Relaxed surfaces of BiTe2Sb4 (R-3m)

Miller indices refer to the conventional cell with roughly a = 4.3 Å, c = 42.2 Å. A slab's termination, or an adsorbate's site, needn't be the most stable one. Unless it was free, the lattice is the bulk crystal's, which may come from another functional.

A (0001) slab (1 Bi, 4 Sb and 2 Te atoms), relaxed in r2SCAN+D4 with the first 3 atoms held:
7
Lattice="4.2864 0 0 -2.1432 3.7121 0 0 0 26.1569" pbc="T T F"
Sb 2.143 1.237 11.18
Sb 0 0 12.729
Te 0 2.475 15.1
Sb 0 0 7.187
Sb 0 2.475 8.73
Bi 2.143 1.237 17.098
Te 0 0 18.909
